Relaxed structures from a DFT study of O at the asymmetric 60° grain boundary (-9 3 4)/(-5 -1 20) in C11b MoSi2

They can include metastable forms and reference structures, such as a clean host or a free molecule. Learned potentials proposed many of the starting structures, and made any amorphous part.

The clean boundary (99 Mo and 198 Si atoms), relaxed in r2SCAN:
297
Lattice="10.1225 0 0 1.0175 11.9165 0 -4.2066 -1.6121 33.4813" pbc="T T T"
Si 9.115 3.286 0.047
Mo 7.088 9.902 0.168
Si 4.049 4.602 0.28
Si 2.026 11.175 0.389
Mo 9.115 5.872 0.501
Si 6.075 0.569 0.612
Si 4.047 7.148 0.723
Mo 1.015 1.843 0.821
Si 6.08 3.114 1.048
Si 9.113 8.456 0.952
Mo 4.053 9.732 1.169
Si 1.012 4.432 1.278
Si 9.115 11.001 1.385
Mo 6.076 5.702 1.487
Si 3.037 0.399 1.61
Si 1.013 6.979 1.724
Mo 8.097 1.672 1.813
Si 6.079 8.288 1.939
Si 3.042 2.946 2.039
Mo 1.014 9.556 2.168
Si 8.101 4.253 2.267
Si 6.08 10.825 2.386
Mo 3.03 5.538 2.478
Si -0.012 0.224 2.626
Si 8.105 6.806 2.725
Mo 5.07 1.495 2.817
Si 0.011 2.773 3.024
Si 3.03 8.112 2.959
Mo 8.093 9.384 3.154
Si 5.064 4.09 3.271
Si 3.038 10.66 3.373
Mo 10.124 5.353 3.496
Si 7.093 0.048 3.603
Si 5.071 6.652 3.692
Mo 2.036 1.329 3.805
Si 10.099 7.939 3.985
Si 7.107 2.591 4.055
Si 2.035 3.918 4.247
Mo 5.054 9.214 4.161
Si 10.111 10.476 4.4
Mo 7.084 5.185 4.452
Si 4.066 -0.115 4.58
Si 2.024 6.463 4.741
Mo 9.136 1.134 4.77
Si 4.055 2.448 5.005
Si 7.089 7.774 4.96
Si 9.105 3.733 5.221
Mo 2.013 9.054 5.168
Mo 4.079 5.019 5.399
Si 7.114 10.314 5.426
Si 2.016 11.629 5.569
Mo 6.061 0.982 5.79
Si 9.042 6.301 5.806
Si 0.966 2.276 5.997
Si 3.995 7.56 6.021
Si 6.109 3.569 6.228
Mo 9.101 8.875 6.151
Si 4.048 10.126 6.321
Mo 0.993 4.839 6.45
Si 6.07 6.149 6.641
Si 9.136 11.547 6.552
Mo 3.024 0.862 6.789
Si 0.999 7.43 6.943
Si 3.117 3.597 7.128
Mo 6.005 8.75 7.135
Mo 8.081 4.618 7.4
Si 0.944 9.972 7.417
Si 6.066 11.287 7.541
Si 7.717 2.01 7.656
Mo 0.066 0.667 7.854
Si 5.125 1.995 7.958
Si -0.167 3.238 8.155
Mo 2.998 8.497 8.172
Si 2.702 5.846 8.266
Mo 5.056 4.554 8.438
Si 3.088 11.055 8.381
Si -0.042 5.882 8.606
Si 2.167 2.11 8.708
Mo 7.554 6.781 8.718
Si 4.965 7.089 8.898
Si 7.687 9.355 8.947
Mo -0.093 8.438 9.128
Si 4.999 9.694 9.349
Si -0.198 10.971 9.477
Si 6.464 -0.23 9.681
Mo 3.891 0.378 9.762
Si 8.982 1.678 9.964
Mo 6.486 2.275 10.101
Si 1.266 0.55 10.162
Si 4.06 3.002 10.227
Si 1.382 3.671 10.377
Mo 9.054 4.238 10.434
Si 6.589 4.887 10.41
Si 3.973 5.536 10.598
Mo 1.483 6.209 10.672
Si 9.026 6.837 10.841
Si 6.505 7.507 10.953
Si 1.55 8.767 10.993
Mo 4.006 8.105 11.149
Si 9.028 9.377 11.322
Mo 6.495 10.081 11.416
Si 3.976 10.645 11.575
Mo 8.015 0.04 11.763
Si 5.481 0.722 11.838
Si 1.333 11.226 11.802
Si 2.957 1.352 12.014
Mo 0.423 1.974 12.116
Si 8.02 2.633 12.171
Si 5.507 3.293 12.308
Mo 2.954 3.908 12.405
Si 0.418 4.582 12.502
Si 8.01 5.207 12.617
Mo 5.503 5.844 12.739
Si 2.968 6.481 12.825
Si 0.447 7.158 12.932
Mo 8.027 7.77 13.097
Si 5.499 8.419 13.174
Si 2.946 9.033 13.313
Mo 0.427 9.679 13.444
Si 8.022 10.326 13.52
Si 5.484 10.992 13.65
Mo 1.939 -0.299 13.769
Si -0.593 0.357 13.872
Si 6.996 1.006 13.981
Mo 4.476 1.642 14.085
Si 1.952 2.283 14.192
Si -0.594 2.938 14.314
Mo 7.01 3.571 14.414
Si 4.487 4.214 14.501
Si 1.943 4.861 14.637
Mo -0.578 5.501 14.739
Si 7.012 6.137 14.833
Si 4.473 6.787 14.969
Mo 1.946 7.416 15.081
Si -0.583 8.044 15.179
Si 7.005 8.713 15.309
Mo 4.484 9.354 15.422
Si 1.957 9.978 15.521
Si -0.587 10.638 15.649
Mo 5.995 -0.63 15.739
Si 3.472 0.005 15.848
Si 0.929 0.657 15.986
Mo -1.596 1.295 16.073
Si 6.003 1.942 16.173
Si 3.462 2.59 16.313
Mo 0.936 3.226 16.408
Si -1.586 3.871 16.503
Si 5.993 4.516 16.642
Mo 3.467 5.152 16.741
Si 0.941 5.789 16.839
Si 8.52 6.433 16.978
Mo 5.997 7.079 17.074
Si 3.472 7.714 17.168
Si 0.931 8.363 17.308
Mo 8.53 9.009 17.408
Si 6.005 9.647 17.495
Si 3.461 10.299 17.634
Mo 0.939 10.935 17.742
Si 7.521 -0.333 17.832
Si 4.977 0.326 17.96
Mo 2.449 0.95 18.06
Si -0.072 1.591 18.172
Si 7.516 2.26 18.302
Mo 4.987 2.888 18.4
Si 2.46 3.518 18.513
Si -0.078 4.168 18.649
Mo 7.511 4.804 18.742
Si 4.99 5.443 18.844
Si 2.446 6.091 18.98
Mo -0.077 6.733 19.067
Si 7.527 7.366 19.167
Si 4.981 8.021 19.289
Mo 2.457 8.662 19.396
Si -0.063 9.299 19.501
Si 7.527 9.947 19.609
Mo 4.994 10.603 19.712
Si 1.449 -0.688 19.832
Si -1.089 -0.022 19.961
Mo 6.506 0.625 20.038
Si 3.988 1.271 20.168
Si 1.435 1.885 20.307
Mo -1.093 2.534 20.384
Si 6.486 3.146 20.549
Si 3.965 3.823 20.656
Mo 1.43 4.461 20.743
Si -1.077 5.098 20.864
Si 6.515 5.722 20.979
Mo 3.98 6.396 21.076
Si 1.427 7.011 21.173
Si -1.087 7.671 21.311
Mo 6.51 8.33 21.365
Si 3.977 8.953 21.467
Si 1.452 9.583 21.643
Si 5.6 -0.921 21.679
Mo -1.081 10.264 21.718
Si 2.958 -0.34 21.906
Mo 0.439 0.224 22.065
Si -2.095 0.927 22.159
Mo 2.927 2.199 22.332
Si 5.384 1.538 22.488
Si 0.428 2.797 22.528
Si -2.092 3.467 22.64
Mo 5.45 4.095 22.809
Si 2.96 4.768 22.883
Mo -2.121 6.066 23.047
Si 0.344 5.417 23.071
Si 5.551 6.634 23.104
Si 2.873 7.303 23.255
Si 5.668 9.754 23.319
Mo 0.447 8.029 23.38
Si -2.049 8.626 23.517
Mo 3.042 9.927 23.719
Si 0.469 10.534 23.8
Si 7.131 -0.666 24.004
Si 1.934 0.611 24.132
Mo 7.027 1.867 24.353
Si -0.753 0.95 24.534
Si 1.968 3.215 24.583
Mo -0.62 3.523 24.763
Si 4.767 8.195 24.774
Si 6.976 4.422 24.875
Mo 1.878 5.751 25.044
Si 3.846 -0.75 25.1
Si 4.231 4.458 25.215
Mo 3.935 1.807 25.309
Si 7.1 7.066 25.326
Si 1.809 8.309 25.523
Mo 6.867 9.638 25.627
Si -0.784 8.294 25.825
Si 0.867 -0.983 25.941
Si 5.989 0.332 26.064
Mo -1.148 5.686 26.081
Mo 0.929 1.554 26.346
Si 3.816 6.707 26.353
Si 5.934 2.874 26.539
Mo 3.909 9.443 26.692
Si 0.864 4.155 26.841
Si -2.202 -1.242 26.93
Mo 5.941 5.465 27.031
Si 2.886 0.178 27.161
Mo -2.168 1.429 27.33
Si 0.824 6.736 27.254
Si 2.939 2.744 27.46
Si 5.968 8.028 27.485
Si -2.109 4.004 27.675
Mo 0.872 9.322 27.692
Si 4.918 -1.324 27.912
Si -0.181 -0.009 28.055
Mo 2.854 5.285 28.082
Mo 4.92 1.25 28.313
Si -2.172 6.572 28.261
Si -0.156 2.531 28.521
Si 2.879 7.857 28.476
Si 4.909 3.841 28.741
Mo -2.203 9.17 28.711
Si 2.868 10.419 28.902
Mo -0.151 5.12 29.029
Si -3.178 -0.172 29.082
Si 4.898 6.386 29.234
Mo 1.88 1.091 29.32
Si -0.173 7.714 29.426
Si -3.166 2.365 29.496
Mo 4.897 8.976 29.676
Si 1.862 3.652 29.79
Si -0.16 10.257 29.878
Mo -3.191 4.952 29.985
Si 3.895 -0.355 30.109
Si 1.869 6.214 30.21
Mo -1.16 0.92 30.328
Si 3.903 2.192 30.522
Si 6.922 7.531 30.457
Mo 1.863 8.809 30.664
Si -1.172 3.499 30.757
Si 6.945 10.08 30.856
Mo 3.903 4.766 31.003
Si 0.853 -0.52 31.096
Si -1.167 6.051 31.215
Mo 5.919 0.749 31.313
Si 3.892 7.359 31.442
Si 0.854 2.016 31.542
Mo -1.164 8.632 31.668
Si 5.92 3.326 31.757
Si 3.897 9.906 31.871
Mo 0.857 4.602 31.994
Si -2.182 -0.697 32.096
Si 5.921 5.872 32.203
Mo 2.881 0.573 32.312
Si 0.854 7.19 32.433
Si -2.179 1.849 32.529
Mo 5.919 8.462 32.66
Si 2.886 3.156 32.758
Si 0.858 9.736 32.87
Mo -2.182 4.433 32.98
Si 4.908 -0.87 33.092
Si 2.884 5.702 33.202
Mo -0.155 0.402 33.314
Si -2.181 7.018 33.435

The guest in the perfect crystal (48 Mo, 1 O and 96 Si atoms), relaxed in r2SCAN:
145
Lattice="12.8071 0 0 -4.8027 12.6725 0 -6.4036 -4.8537 11.8517" pbc="T T T"
Mo 3.231 0.018 0.028
Mo 6.404 0.005 0.011
Mo 9.578 0.019 0.025
Mo -1.602 4.223 0.002
Mo 1.603 4.217 0.007
Mo 4.806 4.231 0.005
Mo 8.002 4.233 0.001
Mo 0.005 8.44 0.011
Mo 3.197 8.442 0.011
Si 0 2.427 1.001
Si 3.211 2.431 1.005
Si 6.404 2.433 1
Si 9.599 2.434 0.999
Si -1.595 6.648 0.996
Si 1.602 6.645 1.004
Si 4.798 6.65 0.996
Si 8.005 6.659 0.98
Si -3.16 10.886 1.01
Si 0.012 10.873 1.004
Si 3.191 10.873 1.003
Si 6.363 10.887 1.009
Si 1.604 0.589 1.975
Si 4.815 0.591 1.987
Si 7.993 0.591 1.983
Si 11.204 0.589 1.973
Si 0.001 4.807 1.978
Si 3.202 4.808 1.979
Si 6.405 4.815 1.969
Si 9.603 4.813 1.967
Si -1.598 9.028 1.969
Si 1.601 9.028 1.98
Si 4.801 9.029 1.969
Si 8.004 9.037 1.96
Mo 3.208 -1.215 2.967
Mo 6.405 -1.218 2.972
Mo 9.601 -1.213 2.967
Mo -1.601 3.012 2.964
Mo 1.601 3.011 2.969
Mo 4.806 3.014 2.971
Mo 8.003 3.013 2.963
Mo -3.201 7.238 2.954
Mo 0 7.228 2.974
Mo 3.202 7.23 2.975
Mo 6.404 7.239 2.955
Mo -4.803 11.46 2.952
Si -3.205 1.21 3.953
Si -0.001 1.208 3.959
Si 3.205 1.208 3.964
Si 6.406 1.209 3.96
Si -4.802 5.44 3.95
Si -1.607 5.435 3.957
Si 1.602 5.43 3.974
Si 4.81 5.436 3.959
Si -6.404 9.661 3.952
Si -3.201 9.661 3.953
Si 0 9.656 3.961
Si 3.203 9.657 3.961
Si -1.602 -0.629 4.926
Si 1.599 -0.629 4.928
Si 4.808 -0.634 4.938
Si 8.003 -0.632 4.938
Si -3.209 3.593 4.927
Si -0.005 3.587 4.939
Si 3.207 3.587 4.941
Si 6.412 3.594 4.931
Si -4.803 7.823 4.925
Si -1.603 7.814 4.932
Si 1.602 7.813 4.945
Si 4.805 7.815 4.933
Mo -3.198 -2.427 5.923
Mo -1.616 1.787 5.91
Mo 1.601 1.781 5.917
Mo 4.819 1.785 5.916
Mo 8.004 1.792 5.923
Mo -6.398 6.023 5.918
Mo -3.206 6.023 5.917
Mo -4.803 10.246 5.917
Mo -1.604 10.245 5.923
Mo 1.603 10.236 5.935
Mo 0.006 6.019 5.958
Mo 3.196 6.019 5.959
Si -3.203 -0.006 6.917
Si -0.006 0 6.913
Si 3.207 -0.005 6.918
Si 6.407 -0.009 6.921
Si -4.802 4.224 6.916
Si -1.634 4.198 6.901
Si 1.601 4.158 6.925
Si 4.836 4.197 6.903
Si -6.392 8.451 6.914
Si -3.213 8.452 6.914
Si -0.041 8.464 6.92
Si 3.244 8.463 6.921
Si 1.601 6.731 7.827
Si -1.592 -1.832 7.89
Si 1.589 -1.831 7.888
Si 4.804 -1.842 7.898
Si 8.007 -1.841 7.899
Si -6.388 2.369 7.893
Si -3.217 2.37 7.892
Si -0.027 2.375 7.891
Si 3.229 2.372 7.893
Si -7.978 6.617 7.892
Si -4.802 6.607 7.898
Si -1.626 6.617 7.891
Mo -3.174 -3.613 8.888
Mo 0 -3.633 8.888
Mo 3.175 -3.613 8.886
Mo -4.803 0.575 8.895
Mo -1.614 0.571 8.89
Mo 1.599 0.572 8.881
Mo 4.819 0.564 8.894
Mo -0.2 4.717 8.852
Mo 3.403 4.716 8.854
Mo -6.379 4.817 8.896
Mo -3.225 4.818 8.895
Mo 1.602 9.005 8.894
O 1.601 5.612 9.22
Si 1.601 2.968 9.834
Si -6.401 -1.219 9.887
Si -3.195 -1.213 9.886
Si 0 -1.207 9.877
Si 3.195 -1.207 9.878
Si -7.971 2.977 9.88
Si -4.802 3.006 9.889
Si -1.634 2.979 9.879
Si -6.384 7.24 9.887
Si -3.22 7.24 9.886
Si -9.451 7.315 9.92
Si -0.152 7.316 9.918
Si -4.799 -3.042 10.87
Si -1.583 -3.041 10.867
Si 1.584 -3.041 10.865
Si 4.799 -3.04 10.868
Si -6.396 1.162 10.864
Si -3.208 1.164 10.864
Si -0.004 1.171 10.85
Si 3.206 1.168 10.85
Si -7.978 5.396 10.873
Si -4.802 5.394 10.861
Si -1.626 5.398 10.872
Si 1.602 5.434 10.999
Mo 0.006 3.617 11.83
Mo 3.196 3.615 11.83
Mo 1.601 7.802 11.836

The guest in the perfect crystal (48 Mo, 1 O and 96 Si atoms), relaxed in r2SCAN:
145
Lattice="12.8071 0 0 -4.8027 12.6725 0 -6.4036 -4.8537 11.8517" pbc="T T T"
Mo 3.219 0.025 0.029
Mo 9.592 0.003 0.003
Mo 1.602 4.247 0.009
Mo 4.801 4.228 -0.001
Mo 11.195 4.235 0.002
Mo 0.013 8.432 0.005
Mo 1.596 12.671 0
Mo -0.06 0.079 0.089
Si 3.214 2.437 1.014
Si 6.404 2.427 0.992
Si 9.594 2.431 0.994
Si -0.03 2.45 1.027
Si -1.603 6.647 0.99
Si 7.996 6.65 0.984
Si 1.609 6.652 1.002
Si 4.804 6.652 0.992
Si -3.22 10.89 0.973
Si 0.017 10.872 1.011
Si 3.202 10.873 0.991
Si 6.381 10.89 1.016
Si 1.594 0.597 1.994
Si 4.811 0.588 1.982
Si 7.999 0.584 1.968
Si 11.182 0.605 1.993
Si -0.009 4.817 1.974
Si 3.204 4.814 1.976
Si 6.401 4.81 1.968
Si 9.596 4.813 1.964
Si -1.608 9.034 1.962
Si 1.603 9.029 1.971
Si 4.797 9.03 1.972
Si 8 9.034 1.965
Mo -0.011 -1.213 2.967
Mo 9.596 -1.215 2.968
Mo -1.618 3.018 2.972
Mo 1.599 3.021 2.969
Mo 4.805 3.011 2.961
Mo 8 3.009 2.96
Mo -3.209 7.238 2.953
Mo -0.005 7.235 2.96
Mo 3.202 7.236 2.964
Mo 6.4 7.234 2.962
Mo -1.605 11.457 2.954
Mo 1.603 11.454 2.962
Si -4.803 5.435 3.948
Si -1.617 5.438 3.945
Si -3.209 9.661 3.95
Si -3.212 1.212 3.96
Si -0.011 1.211 3.957
Si 3.2 1.205 3.953
Si 6.408 1.204 3.953
Si 1.595 5.434 3.954
Si 4.803 5.432 3.956
Si -6.407 9.658 3.955
Si -0.005 9.656 3.951
Si 3.199 9.656 3.959
Si -1.608 -0.632 4.933
Si 1.593 -0.634 4.923
Si 4.801 -0.637 4.924
Si 8.002 -0.634 4.936
Si -3.21 3.595 4.935
Si -0.008 3.591 4.928
Si 3.202 3.585 4.923
Si 6.407 3.588 4.927
Si -4.808 7.816 4.928
Si -1.611 7.817 4.923
Si 1.597 7.818 4.926
Si 4.799 7.818 4.933
Mo -1.609 1.793 5.924
Mo 1.584 1.776 5.902
Mo 4.818 1.77 5.895
Mo 8.005 1.793 5.925
Mo -3.21 6.02 5.922
Mo -0.021 6.014 5.905
Mo 3.189 6.026 5.916
Mo 6.403 6.012 5.92
Mo -4.809 10.239 5.924
Mo -1.61 10.239 5.916
Mo 1.597 10.238 5.923
Mo 4.8 10.242 5.929
Si -3.203 -0.003 6.917
Si -0.001 -0.007 6.911
Si 3.197 -0.014 6.904
Si 6.401 -0.009 6.912
Si -4.806 4.217 6.917
Si -1.608 4.219 6.91
Si 1.614 4.184 6.896
Si 4.804 4.173 6.895
Si -6.402 8.44 6.913
Si -3.208 8.442 6.916
Si 3.193 8.432 6.928
Si -0.025 8.459 6.901
Si 1.501 6.616 7.797
Si -1.591 -1.834 7.883
Si 1.595 -1.848 7.893
Si 4.788 -1.836 7.885
Si 8.001 -1.833 7.885
Si 3.199 2.318 7.861
Si -3.2 2.381 7.893
Si -0.003 2.374 7.885
Si 6.407 2.368 7.887
Si -4.804 6.603 7.896
Si -1.604 6.604 7.895
Si 4.83 6.574 7.851
Mo 3.25 4.606 8.751
Mo 6.381 -3.601 8.882
Mo -4.8 0.585 8.888
Mo -1.602 0.581 8.886
Mo 1.591 0.568 8.883
Mo 4.808 0.557 8.885
Mo -6.391 4.805 8.897
Mo -3.197 4.808 8.887
Mo 0.001 4.799 8.872
Mo -7.999 9.034 8.882
Mo -4.81 9.03 8.888
Mo -1.605 9.028 8.886
Si 4.804 2.977 9.846
Si -3.193 -1.202 9.878
Si -0.004 -1.218 9.88
Si 3.193 -1.218 9.876
Si 6.387 -1.198 9.875
Si -4.8 3.005 9.88
Si -1.598 3.006 9.881
Si 1.605 3.016 9.872
O 2.748 6.141 9.905
Si -6.418 7.223 9.883
Si -3.206 7.234 9.882
Si 0.017 7.237 9.894
Si -9.582 7.658 10.028
Si 0.002 1.169 10.849
Si 3.196 1.164 10.849
Si 1.595 -3.057 10.856
Si -1.591 -3.049 10.863
Si 4.776 -3.036 10.866
Si -6.408 1.17 10.854
Si -3.199 1.176 10.857
Si -7.915 5.332 10.931
Si -4.798 5.391 10.855
Si -1.604 5.395 10.853
Si 1.535 5.429 10.934
Si -4.841 -2.916 10.953
Mo 1.594 -0.63 11.847
Mo 3.206 3.587 11.838
Mo -3.2 3.595 11.85
Mo -0.007 3.588 11.85
